Relaxed point defects in CaGa2O4 (Pnma)

Each is one defect in a periodic cell, named by the atoms that it adds and removes. Nearby atoms may have rearranged, and its site needn't be the most stable one. Unless it was free, the lattice is the bulk crystal's, which may come from another functional.

One Ga vacancy (Ca16Ga31O64, charge +1), loosely relaxed in HSE06:
111
Lattice="-9.1143 -5.9678 0 9.1143 -5.9678 0 0 -5.9678 10.5643" pbc="T T T"
O 1.054 -9.702 0.224
O -8.056 -6.705 0.209
O 1.065 -3.727 0.246
O 1.055 -6.723 0.258
O 3.811 -6.69 0.741
O 3.807 -3.742 0.735
O 3.809 -9.69 0.769
O -5.309 -6.729 0.773
Ga -0.781 -9.722 1.053
Ga -0.76 -6.713 1.125
Ga 8.339 -6.695 1.064
Ga 5.141 -5.215 1.132
Ga -0.74 -3.715 1.13
Ga -3.97 -8.211 1.154
Ga 5.155 -8.2 1.167
Ga -4.08 -5.223 1.207
Ca 2.271 -8.223 1.547
O -2.715 -9.686 1.639
Ca -6.869 -8.193 1.578
O 6.399 -6.717 1.647
Ca 2.225 -5.218 1.64
O -2.697 -6.701 1.686
O -2.691 -3.724 1.688
Ca 1.91 -11.193 2.019
O -0.425 -11.18 2.19
O -0.248 -5.218 2.297
O -0.265 -2.203 2.329
O -0.305 -8.26 2.379
O -4.692 -8.249 3.001
O 4.407 -8.157 2.999
O -4.799 -5.217 3.02
O 4.375 -5.208 2.99
Ca -2.328 -11.193 3.53
O 1.999 -9.455 3.493
O -7.092 -6.956 3.514
Ca 6.768 -8.216 3.606
Ca -2.384 -8.124 3.585
O 1.907 -6.631 3.582
Ca -2.353 -5.194 3.641
O 1.894 -3.776 3.581
Ga 0.77 -8.115 3.994
Ga -5.274 -9.703 4.147
Ga 3.8 -9.658 4.138
Ga -8.382 -8.209 4.072
Ga -5.3 -6.741 4.147
Ga 0.593 -5.189 4.09
Ga 3.873 -6.692 4.163
O -0.732 -6.696 4.515
O -0.723 -3.682 4.532
O -0.675 -12.475 4.648
O 0.117 -11.283 4.643
O 5.608 -9.677 5.044
O -3.486 -6.703 5.049
O -3.236 -9.699 5.062
O 5.708 -6.712 5.051
O -5.541 -11.158 5.495
O 3.44 -11.188 5.509
O -5.563 -8.27 5.509
O 3.468 -8.147 5.52
O 0.533 -8.45 5.851
O 0.745 -14.131 6.025
O 0.545 -11.178 6.003
O 0.774 -5.235 6.022
Ga -3.762 -11.182 6.386
Ga 5.273 -11.184 6.356
Ga -3.791 -8.218 6.383
Ga 5.287 -8.193 6.377
Ga -0.615 -6.695 6.427
Ga 8.545 -9.73 6.452
Ga -0.63 -12.79 6.635
Ga -0.671 -9.666 6.722
Ca 2.395 -12.707 6.89
Ca -6.746 -9.7 6.905
Ca 2.362 -9.682 6.863
Ca 2.373 -6.685 6.916
O -1.861 -5.222 6.945
O -1.866 -14.189 6.998
O -1.872 -8.196 7.035
O -1.845 -11.183 7.063
O 4.786 -12.683 7.546
O 4.779 -9.693 7.542
O -4.3 -12.673 7.564
O -4.29 -9.701 7.568
O 0.262 -15.656 8.245
O 0.285 -6.764 8.192
O 0.283 -12.672 8.293
O 0.318 -9.716 8.299
O -6.426 -11.191 8.829
O 2.683 -11.195 8.838
O 2.692 -8.204 8.845
O 2.69 -14.176 8.862
Ca 6.892 -9.699 8.905
Ca -2.221 -6.713 8.91
Ca -2.267 -12.674 9.023
Ca -2.292 -9.702 9.069
Ga -5.176 -12.679 9.403
Ga 3.968 -12.675 9.373
Ga -5.186 -9.705 9.401
Ga 3.96 -9.702 9.364
Ga 0.749 -14.196 9.475
Ga -8.35 -11.195 9.465
Ga 0.768 -11.197 9.519
Ga 0.76 -8.188 9.477
O -3.83 -14.177 9.785
O -3.855 -11.194 9.822
O 5.291 -11.186 9.763
O -3.836 -8.196 9.795
O 8.039 -11.199 10.203
O -1.071 -14.169 10.346
O -1.062 -11.189 10.339
O -1.065 -8.208 10.326

One Ga vacancy (Ca16Ga31O64, charge -1), loosely relaxed in HSE06:
111
Lattice="-9.1143 -5.9678 0 9.1143 -5.9678 0 0 -5.9678 10.5643" pbc="T T T"
O 1.054 -9.689 0.222
O -8.053 -6.708 0.229
O 1.049 -6.721 0.214
O 1.064 -3.74 0.231
O 3.792 -9.688 0.778
O -5.316 -6.724 0.782
O 3.797 -6.698 0.754
O 3.804 -3.734 0.751
Ga -0.774 -9.726 1.067
Ga -0.766 -6.734 1.119
Ga 8.339 -6.712 1.074
Ga -0.748 -3.736 1.112
Ga -3.976 -8.21 1.163
Ga 5.145 -8.2 1.179
Ga -4.07 -5.222 1.207
Ga 5.167 -5.218 1.194
Ca -6.895 -8.205 1.624
Ca 2.231 -8.21 1.589
Ca 2.22 -5.219 1.645
O -2.706 -9.686 1.659
O -2.699 -6.717 1.702
O 6.403 -6.725 1.656
O -2.705 -3.75 1.672
Ca 1.927 -11.186 2.019
O -0.374 -11.199 2.171
O -0.249 -5.247 2.279
O -0.257 -2.248 2.264
O -0.285 -8.268 2.362
O -4.706 -8.24 3.004
O 4.401 -8.165 3.002
O -4.794 -5.22 3.027
O 4.337 -5.216 2.99
O 2.02 -9.455 3.508
O -7.113 -6.923 3.517
Ca 6.753 -8.253 3.632
Ca -2.38 -8.188 3.597
O 1.888 -6.658 3.592
O 1.88 -3.758 3.573
Ca -2.077 -11.26 3.684
Ca -2.341 -5.232 3.651
Ga 0.742 -8.212 4.117
Ga -8.51 -8.086 4.09
Ga 0.61 -5.19 4.096
Ga -5.282 -9.708 4.154
Ga 3.801 -9.662 4.161
Ga -5.325 -6.743 4.158
Ga 3.852 -6.691 4.169
O -0.74 -6.77 4.523
O -0.74 -3.778 4.522
O -0.857 -12.901 4.578
O -0.382 -10.145 4.856
O -3.495 -6.712 5.049
O -3.353 -9.696 5.052
O 5.605 -9.701 5.058
O 5.641 -6.699 5.071
O -5.589 -11.158 5.513
O 3.44 -11.196 5.53
O -5.586 -8.248 5.525
O 3.491 -8.169 5.535
O 0.512 -10.938 5.777
O 0.764 -5.22 6.042
O 0.774 -14.163 6.052
O 0.728 -8.179 6.06
Ga -0.669 -12.695 6.407
Ga -3.787 -11.175 6.379
Ga 5.277 -11.185 6.371
Ga 8.537 -9.671 6.439
Ga -3.81 -8.21 6.38
Ga 5.299 -8.188 6.39
Ga -0.567 -6.657 6.446
Ga -0.677 -9.582 6.669
Ca 2.362 -12.706 6.886
Ca -6.765 -9.701 6.903
Ca 2.333 -9.672 6.871
Ca 2.364 -6.69 6.923
O -1.88 -14.179 7.018
O -1.885 -8.165 7.029
O -1.864 -5.212 6.962
O -1.873 -11.171 7.054
O -4.319 -12.666 7.582
O 4.782 -12.679 7.561
O -4.309 -9.692 7.578
O 4.779 -9.692 7.563
O 0.275 -12.619 8.186
O 0.251 -15.644 8.257
O 0.269 -9.683 8.302
O 0.258 -6.707 8.266
O 2.679 -11.185 8.839
O 2.684 -14.162 8.854
Ca -2.235 -12.672 8.938
O -6.425 -11.179 8.85
Ca 6.891 -9.692 8.905
O 2.69 -8.199 8.863
Ca -2.221 -6.703 8.918
Ca -2.29 -9.705 9.035
Ga 0.739 -14.17 9.439
Ga -5.166 -12.674 9.41
Ga 3.961 -12.665 9.387
Ga -5.19 -9.699 9.408
Ga 3.958 -9.698 9.38
Ga -8.356 -11.18 9.484
Ga 0.744 -11.189 9.475
Ga 0.752 -8.177 9.483
O -3.824 -14.169 9.792
O -3.85 -11.192 9.824
O 5.286 -11.185 9.794
O -3.841 -8.197 9.802
O 8.025 -11.181 10.221
O -1.073 -14.154 10.32
O -1.075 -11.197 10.322
O -1.081 -8.208 10.309

One Ga vacancy (Ca16Ga31O64, charge -2, atomic moments summing to 0.8 μB), relaxed in HSE06:
111
Lattice="-9.1143 -5.9678 0 9.1143 -5.9678 0 0 -5.9678 10.5643" pbc="T T T"
O 1.062 -9.693 0.222
O -8.053 -6.716 0.221
O 1.06 -6.708 0.211
O 1.06 -3.734 0.212
O 3.797 -9.69 0.777
O -5.317 -6.72 0.777
O 3.804 -6.707 0.759
O 3.804 -3.734 0.758
Ga -0.773 -9.707 1.071
Ga -0.76 -6.715 1.101
Ga 8.341 -6.702 1.071
Ga -0.76 -3.726 1.101
Ga -3.967 -8.204 1.181
Ga 5.147 -8.205 1.18
Ga -4.059 -5.221 1.203
Ga 5.172 -5.22 1.214
Ca -6.898 -8.206 1.619
Ca 2.217 -8.203 1.619
Ca 2.211 -5.221 1.644
O -2.706 -9.684 1.655
O -2.704 -6.702 1.686
O 6.408 -6.725 1.656
O -2.704 -3.739 1.686
Ca 1.943 -11.189 2.003
O -0.357 -11.188 2.161
O -0.259 -8.205 2.262
O -0.25 -5.221 2.265
O -0.259 -2.237 2.262
O -4.721 -8.237 3.003
O 4.393 -8.173 3.002
O -4.795 -5.221 3.024
O 4.313 -5.221 2.986
O 1.999 -9.489 3.52
O -7.115 -6.92 3.52
Ca -2.344 -8.201 3.641
Ca 6.77 -8.208 3.641
O 1.878 -6.68 3.578
Ca -2.338 -5.221 3.643
O 1.878 -3.761 3.578
Ca -2.009 -11.189 3.73
Ga 0.616 -8.305 4.102
Ga -8.498 -8.104 4.101
Ga 0.609 -5.221 4.1
Ga -5.285 -9.711 4.165
Ga 3.793 -9.665 4.162
Ga -5.321 -6.744 4.163
Ga 3.829 -6.698 4.165
O -0.73 -6.689 4.521
O -0.73 -3.754 4.52
O -0.791 -12.843 4.599
O -0.791 -9.535 4.599
O -3.472 -9.707 5.06
O 5.618 -9.7 5.054
O -3.496 -6.71 5.055
O 5.642 -6.702 5.06
O -5.621 -11.189 5.52
O 3.454 -11.189 5.527
O -5.606 -8.23 5.536
O 3.508 -8.181 5.536
O 0.776 -14.195 6.072
O 0.776 -8.183 6.073
O 0.765 -5.221 6.055
O 0.696 -11.189 6.257
Ga -0.643 -12.748 6.444
Ga -3.803 -11.188 6.362
Ga 5.289 -11.189 6.367
Ga 8.55 -9.709 6.442
Ga -0.642 -9.631 6.444
Ga -3.809 -8.216 6.379
Ga 5.306 -8.194 6.378
Ga -0.564 -6.702 6.442
Ca 2.374 -12.708 6.912
Ca -6.758 -9.71 6.912
Ca 2.374 -9.671 6.912
Ca 2.356 -6.701 6.912
O -1.878 -14.2 7.017
O -1.874 -11.189 6.985
O -1.878 -8.178 7.017
O -1.863 -5.221 6.97
O -4.313 -12.676 7.582
O 4.788 -12.679 7.569
O -4.313 -9.701 7.582
O 4.788 -9.698 7.569
O 0.257 -15.663 8.267
O 0.238 -12.67 8.255
O 0.237 -9.707 8.255
O 0.257 -6.714 8.268
O 2.695 -14.169 8.864
Ca -2.237 -12.674 8.939
O -6.418 -11.189 8.852
O 2.688 -11.189 8.856
Ca -2.237 -9.703 8.939
Ca 6.896 -9.699 8.91
O 2.694 -8.208 8.864
Ca -2.219 -6.71 8.91
Ga -5.164 -12.674 9.408
Ga 3.968 -12.673 9.398
Ga -5.164 -9.703 9.409
Ga 3.968 -9.703 9.397
Ga 0.743 -14.183 9.458
Ga -8.352 -11.188 9.485
Ga 0.739 -11.188 9.462
Ga 0.742 -8.195 9.459
O -3.825 -14.171 9.801
O -3.835 -11.189 9.817
O 5.291 -11.188 9.807
O -3.825 -8.206 9.8
O 8.027 -11.189 10.221
O -1.082 -14.162 10.298
O -1.082 -11.188 10.311
O -1.082 -8.214 10.299

One Ga vacancy (Ca16Ga31O64, charge -3), loosely relaxed in HSE06:
111
Lattice="-9.1143 -5.9678 0 9.1143 -5.9678 0 0 -5.9678 10.5643" pbc="T T T"
O 1.066 -9.696 0.227
O -8.047 -6.716 0.229
O 1.063 -6.708 0.234
O 1.063 -3.736 0.233
O 3.805 -6.71 0.75
O 3.8 -9.693 0.771
O -5.315 -6.717 0.771
O 3.807 -3.736 0.75
Ga -0.776 -9.713 1.072
Ga -0.758 -6.716 1.098
Ga 8.339 -6.697 1.072
Ga -0.757 -3.726 1.097
Ga -3.966 -8.206 1.173
Ga 5.148 -8.205 1.173
Ga -4.05 -5.222 1.196
Ga 5.17 -5.223 1.211
Ca -6.894 -8.21 1.623
Ca 2.219 -8.203 1.626
Ca 2.208 -5.221 1.648
O -2.711 -9.687 1.66
O -2.705 -6.703 1.684
O 6.405 -6.725 1.66
O -2.705 -3.739 1.684
Ca 1.944 -11.188 2.007
O -0.353 -11.188 2.167
O -0.259 -8.207 2.258
O -0.256 -5.221 2.268
O -0.258 -2.235 2.258
O -4.721 -8.238 2.994
O 4.393 -8.174 2.995
O -4.79 -5.223 3.016
O 4.301 -5.221 2.98
O 2 -9.487 3.509
O -7.113 -6.926 3.507
Ca -2.35 -8.198 3.639
Ca 6.765 -8.21 3.64
O 1.872 -6.682 3.578
Ca -2.333 -5.222 3.641
O 1.872 -3.76 3.579
Ca -1.989 -11.19 3.742
Ga 0.604 -8.317 4.1
Ga -8.51 -8.094 4.1
Ga 0.604 -5.222 4.109
Ga -5.295 -9.709 4.165
Ga 3.792 -9.666 4.165
Ga -5.322 -6.747 4.166
Ga 3.819 -6.702 4.164
O -0.73 -6.685 4.516
O -0.729 -3.759 4.516
O -0.825 -12.876 4.588
O -0.825 -9.502 4.588
O -3.487 -9.713 5.049
O 5.629 -9.697 5.045
O -3.485 -6.714 5.046
O 5.626 -6.696 5.049
O -5.627 -11.19 5.521
O 3.492 -11.19 5.507
O -5.601 -8.223 5.532
O 3.514 -8.189 5.531
O 0.783 -14.201 6.065
O 0.782 -8.179 6.065
O 0.758 -5.222 6.061
O 0.712 -11.189 6.244
Ga -0.537 -12.64 6.424
Ga -3.803 -11.189 6.364
Ga 5.297 -11.189 6.365
Ga -0.538 -9.74 6.425
Ga 8.54 -9.681 6.443
Ga -3.792 -8.215 6.378
Ga 5.323 -8.196 6.378
Ga -0.573 -6.731 6.443
Ca 2.318 -12.662 6.879
Ca -6.757 -9.697 6.916
Ca 2.318 -9.718 6.879
Ca 2.356 -6.715 6.915
O -1.869 -14.19 7.009
O -1.896 -11.191 6.989
O -1.87 -8.189 7.009
O -1.865 -5.222 6.965
O -4.318 -12.679 7.577
O 4.794 -12.678 7.565
O -4.319 -9.699 7.577
O 4.794 -9.7 7.565
O 0.258 -15.67 8.274
O 0.214 -12.714 8.319
O 0.214 -9.666 8.32
O 0.257 -6.71 8.273
O 2.697 -14.172 8.873
Ca -2.211 -12.683 8.903
O -6.416 -11.19 8.857
O 2.688 -11.189 8.866
Ca -2.211 -9.696 8.903
Ca 6.899 -9.699 8.896
O 2.697 -8.208 8.872
Ca -2.215 -6.711 8.897
Ga -5.155 -12.676 9.4
Ga 3.965 -12.677 9.38
Ga 0.731 -11.19 9.446
Ga -5.155 -9.702 9.399
Ga 3.965 -9.701 9.38
Ga 0.738 -14.185 9.466
Ga -8.354 -11.191 9.484
Ga 0.738 -8.193 9.467
O -3.818 -14.17 9.796
O -3.827 -11.189 9.811
O 5.293 -11.189 9.804
O -3.819 -8.209 9.796
O 8.02 -11.188 10.222
O -1.093 -14.177 10.319
O -1.086 -11.189 10.318
O -1.093 -8.201 10.319

One Ga vacancy (Ca16Ga31O64, atomic moments summing to 0.8 μB), loosely relaxed in HSE06:
111
Lattice="-9.1143 -5.9678 0 9.1143 -5.9678 0 0 -5.9678 10.5643" pbc="T T T"
O 1.062 -6.73 0.227
O 1.079 -3.756 0.177
O 1.015 -9.731 0.312
O -8.076 -6.708 0.269
O 3.812 -6.706 0.75
O 3.788 -9.694 0.775
O -5.312 -6.724 0.777
O 3.839 -3.758 0.76
Ga -0.845 -9.573 0.982
Ga 8.331 -6.833 1.09
Ga -0.748 -6.702 1.11
Ga -0.759 -3.792 1.073
Ga -3.961 -8.205 1.192
Ga 5.136 -8.224 1.172
Ga -4.05 -5.222 1.203
Ga 5.167 -5.249 1.18
Ca -6.867 -8.23 1.55
Ca 2.226 -8.21 1.641
O 6.413 -6.753 1.646
Ca 2.221 -5.235 1.644
O -2.654 -9.721 1.689
O -2.691 -6.714 1.669
O -2.705 -3.753 1.674
Ca 2.022 -11.218 2.017
O -0.221 -2.372 2.21
O -0.28 -8.242 2.259
O -0.24 -5.248 2.27
O -0.32 -11.724 2.695
O -4.675 -8.259 3.009
O 4.399 -8.173 3.003
O -4.787 -5.221 3.021
O 4.36 -5.226 3.003
O 1.993 -9.508 3.526
O -7.047 -6.975 3.462
Ca 6.774 -8.192 3.589
O 1.875 -6.69 3.575
Ca -2.344 -5.197 3.645
O 1.889 -3.787 3.583
Ca -2.306 -11.084 3.715
Ca -2.337 -8.149 3.667
O -0.582 -12.499 3.913
Ga -8.417 -8.174 3.99
Ga 0.615 -8.333 4.115
Ga 0.609 -5.248 4.097
Ga -5.29 -9.706 4.176
Ga 3.801 -9.665 4.165
Ga -5.294 -6.753 4.153
Ga 3.818 -6.707 4.164
O -0.733 -6.663 4.531
O -0.732 -3.688 4.496
O -0.823 -9.536 4.581
O -3.495 -9.684 5.103
O 5.629 -9.684 5.053
O -3.506 -6.701 5.067
O 5.721 -6.701 5.068
O -5.613 -11.201 5.519
O 3.455 -11.174 5.522
O -5.64 -8.23 5.541
O 3.518 -8.157 5.528
O 0.618 -14.007 5.937
O 0.761 -8.159 6.073
O 0.749 -5.166 6.054
O 0.656 -11.19 6.198
Ga -3.825 -11.193 6.393
Ga 5.28 -11.178 6.365
Ga 8.514 -9.688 6.413
Ga -0.655 -9.599 6.426
Ga -3.827 -8.207 6.4
Ga 5.302 -8.186 6.367
Ga -0.578 -6.68 6.452
Ga -0.607 -12.68 6.629
Ca 2.389 -12.674 6.889
Ca -6.772 -9.688 6.921
Ca 2.363 -9.659 6.896
Ca 2.347 -6.691 6.916
O -1.856 -14.148 6.984
O -1.863 -11.207 6.978
O -1.883 -8.168 7.023
O -1.863 -5.196 6.977
O -4.316 -12.679 7.588
O 4.784 -12.675 7.57
O -4.326 -9.707 7.592
O 4.803 -9.684 7.567
O 0.245 -9.723 8.226
O 0.249 -15.643 8.284
O 0.29 -12.666 8.297
O 0.227 -6.681 8.303
O 2.682 -14.179 8.873
O -6.437 -11.185 8.871
O 2.708 -11.189 8.854
Ca -2.24 -9.705 8.929
Ca 6.891 -9.702 8.878
O 2.683 -8.203 8.88
Ca -2.213 -6.71 8.936
Ca -2.287 -12.668 8.985
Ga -5.179 -12.676 9.411
Ga 3.974 -12.68 9.388
Ga -5.162 -9.706 9.409
Ga 3.978 -9.707 9.389
Ga 0.735 -8.207 9.436
Ga 0.772 -14.176 9.471
Ga -8.336 -11.192 9.531
Ga 0.771 -11.182 9.466
O -3.82 -14.185 9.814
O -3.844 -11.189 9.822
O 5.322 -11.19 9.796
O -3.826 -8.209 9.798
O -1.087 -14.145 10.263
O -1.073 -11.202 10.306
O -1.076 -8.24 10.276
O 8.048 -11.182 10.453

One Ga vacancy (Ca16Ga31O64, charge +2, atomic moments summing to 0.9 μB), loosely relaxed in HSE06:
111
Lattice="-9.1143 -5.9678 0 9.1143 -5.9678 0 0 -5.9678 10.5643" pbc="T T T"
O 1.058 -9.699 0.221
O -8.061 -6.701 0.208
O 1.06 -3.722 0.243
O 1.053 -6.72 0.257
O 3.812 -6.681 0.746
O 3.795 -3.724 0.743
O 3.801 -9.693 0.776
O -5.332 -6.711 0.774
Ga -0.778 -9.718 1.06
Ga -3.989 -8.193 1.15
Ga -0.761 -6.713 1.122
Ga 8.338 -6.681 1.067
Ga 5.131 -5.203 1.131
Ga -0.749 -3.719 1.123
Ga 5.154 -8.193 1.163
Ga -4.066 -5.218 1.2
Ca 2.273 -8.203 1.546
Ca -6.896 -8.195 1.551
Ca 2.221 -5.212 1.639
O -2.733 -9.666 1.658
O -2.71 -6.7 1.69
O 6.401 -6.708 1.651
O -2.695 -3.722 1.689
Ca 1.979 -11.156 1.893
O -0.402 -11.173 2.198
O -0.248 -5.218 2.3
O -0.26 -2.203 2.348
O -0.309 -8.26 2.38
O -4.784 -8.195 3.007
O 4.407 -8.149 2.995
O -4.804 -5.221 3.022
O 4.364 -5.192 2.989
Ca -2.339 -11.186 3.507
O 2.003 -9.482 3.472
Ca 6.74 -8.22 3.6
Ca -2.38 -8.117 3.577
O -7.153 -6.92 3.61
O 1.904 -6.643 3.578
Ca -2.35 -5.19 3.636
O 1.886 -3.762 3.581
Ga 0.777 -8.148 3.983
Ga 3.799 -9.65 4.131
Ga -8.465 -8.336 4.083
Ga 0.587 -5.24 4.092
Ga -5.265 -9.691 4.16
Ga -5.223 -6.7 4.213
Ga 3.872 -6.684 4.161
O -0.731 -6.709 4.518
O -0.747 -3.71 4.539
O 0.372 -11.496 4.616
O -0.7 -12.432 4.659
O -3.254 -9.685 5.043
O 5.601 -9.678 5.046
O 5.721 -6.705 5.045
O -3.455 -6.697 5.064
O -5.544 -11.153 5.49
O 3.451 -11.201 5.511
O -5.559 -8.247 5.513
O 3.468 -8.144 5.51
O 0.527 -8.488 5.831
O 0.725 -14.131 6
O 0.624 -11.238 5.97
O 0.768 -5.239 6.02
Ga -3.762 -11.18 6.378
Ga 5.287 -11.17 6.381
Ga -3.784 -8.217 6.403
Ga 5.284 -8.187 6.378
Ga -0.627 -6.699 6.429
Ga 8.53 -9.744 6.47
Ga -0.638 -12.798 6.643
Ga -0.675 -9.66 6.718
Ca 2.397 -12.72 6.916
Ca -6.749 -9.7 6.903
Ca 2.373 -9.686 6.867
Ca 2.374 -6.683 6.914
O -1.872 -14.196 6.997
O -1.818 -11.179 7.036
O -1.873 -8.194 7.04
O -1.863 -5.221 6.96
O 4.775 -9.684 7.546
O -4.295 -12.664 7.559
O 4.793 -12.677 7.553
O -4.284 -9.704 7.564
O 0.26 -15.654 8.242
O 0.278 -6.766 8.187
O 0.283 -12.677 8.292
O 0.323 -9.727 8.284
O -6.429 -11.188 8.826
O 2.684 -11.192 8.842
O 2.686 -8.197 8.845
O 2.693 -14.176 8.863
Ca 6.883 -9.689 8.922
Ca -2.225 -6.707 8.924
Ca -2.27 -12.671 9.026
Ca -2.293 -9.698 9.068
Ga -5.179 -12.671 9.399
Ga 3.969 -12.668 9.379
Ga -8.358 -11.192 9.449
Ga -5.186 -9.702 9.402
Ga 3.953 -9.693 9.368
Ga 0.75 -14.194 9.478
Ga 0.77 -11.2 9.516
Ga 0.754 -8.189 9.464
O -3.839 -14.164 9.787
O -3.856 -11.19 9.82
O 5.286 -11.173 9.769
O -3.839 -8.194 9.797
O 8.04 -11.19 10.212
O -1.063 -11.187 10.34
O -1.063 -8.205 10.337
O -1.073 -14.167 10.352

One Ca vacancy (Ca15Ga32O64, charge -2), loosely relaxed in r2SCAN:
111
Lattice="-9.1143 -5.9678 0 9.1143 -5.9678 0 0 -5.9678 10.5643" pbc="T T T"
O 1.043 -9.677 0.182
O -8.072 -6.737 0.183
O 1.074 -6.727 0.235
O 1.074 -3.718 0.236
O 3.866 -9.663 0.733
O -5.25 -6.752 0.734
O 3.807 -6.727 0.757
O 3.808 -3.722 0.758
Ga -0.718 -9.72 1.102
Ga -0.75 -6.722 1.098
Ga 8.394 -6.697 1.1
Ga -0.75 -3.723 1.099
Ga -3.963 -8.206 1.157
Ga 5.153 -8.21 1.159
Ga -4.126 -5.225 1.204
Ga 5.135 -5.225 1.174
Ca 2.211 -5.223 1.631
O -2.704 -9.696 1.686
Ca 2.21 -8.439 1.652
Ca -6.903 -7.975 1.651
O -2.686 -6.723 1.701
O 6.41 -6.719 1.687
O -2.685 -3.723 1.701
O -0.325 -11.193 2.315
O -0.24 -8.217 2.288
O -0.237 -5.223 2.284
O -0.238 -2.23 2.289
O -4.793 -8.202 3.002
O 4.32 -8.215 3.002
O 4.314 -5.224 2.996
O -4.714 -5.223 3.051
Ca -2.321 -11.191 3.64
Ca -2.346 -8.207 3.629
Ca 6.767 -8.207 3.629
O 1.862 -6.714 3.591
Ca -2.357 -5.223 3.609
O 1.863 -3.732 3.591
O 1.864 -12.722 3.69
O 1.862 -9.662 3.689
Ga 0.668 -11.192 4.008
Ga -8.524 -8.21 4.116
Ga 0.59 -8.203 4.115
Ga 0.592 -5.222 4.097
Ga -5.313 -9.694 4.173
Ga 3.799 -9.714 4.166
Ga -5.313 -6.703 4.165
Ga 3.8 -6.723 4.172
O -0.752 -12.701 4.518
O -0.751 -9.682 4.517
O -0.745 -6.713 4.518
O -0.745 -3.734 4.518
O -3.483 -9.703 5.042
O 5.631 -6.713 5.041
O 5.637 -9.69 5.055
O -3.476 -6.725 5.055
O -5.629 -11.191 5.515
O 3.496 -11.192 5.527
O -5.621 -8.215 5.525
O 3.493 -8.2 5.525
O 0.743 -11.192 6.023
O 0.751 -5.223 6.038
O 0.744 -14.187 6.062
O 0.743 -8.195 6.061
Ga -0.579 -12.675 6.444
Ga -3.806 -11.192 6.37
Ga 5.314 -11.191 6.372
Ga -0.578 -9.71 6.443
Ga -3.802 -8.205 6.377
Ga 5.311 -8.209 6.377
Ga 8.531 -9.701 6.466
Ga -0.584 -6.715 6.466
Ca 2.342 -12.682 6.899
Ca -6.769 -9.702 6.925
Ca 2.342 -9.7 6.898
Ca 2.345 -6.713 6.924
O -1.861 -14.172 6.985
O -1.862 -11.192 6.977
O -1.861 -8.212 6.985
O -1.863 -5.223 6.978
O -4.308 -12.681 7.562
O 4.8 -12.678 7.561
O -4.307 -9.702 7.56
O 4.8 -9.705 7.561
O 0.238 -15.679 8.267
O 0.246 -12.68 8.273
O 0.245 -9.701 8.273
O 0.238 -6.704 8.267
O 2.701 -14.174 8.84
O -6.405 -11.191 8.832
O 2.701 -8.209 8.839
Ca -2.213 -12.681 8.931
O 2.695 -11.191 8.855
Ca -2.212 -9.702 8.929
Ca 6.917 -9.706 8.932
Ca -2.198 -6.709 8.931
Ga -5.14 -12.677 9.385
Ga 3.97 -12.688 9.382
Ga -5.14 -9.706 9.383
Ga 3.97 -9.693 9.383
Ga 0.744 -14.181 9.466
Ga -8.305 -11.192 9.539
Ga 0.756 -11.19 9.477
Ga 0.746 -8.201 9.466
O -3.796 -14.196 9.764
O -3.81 -11.191 9.793
O 5.3 -11.191 9.793
O -3.798 -8.187 9.765
O -1.092 -14.167 10.328
O -1.064 -11.191 10.323
O 8.035 -11.192 10.331
O -1.093 -8.217 10.326
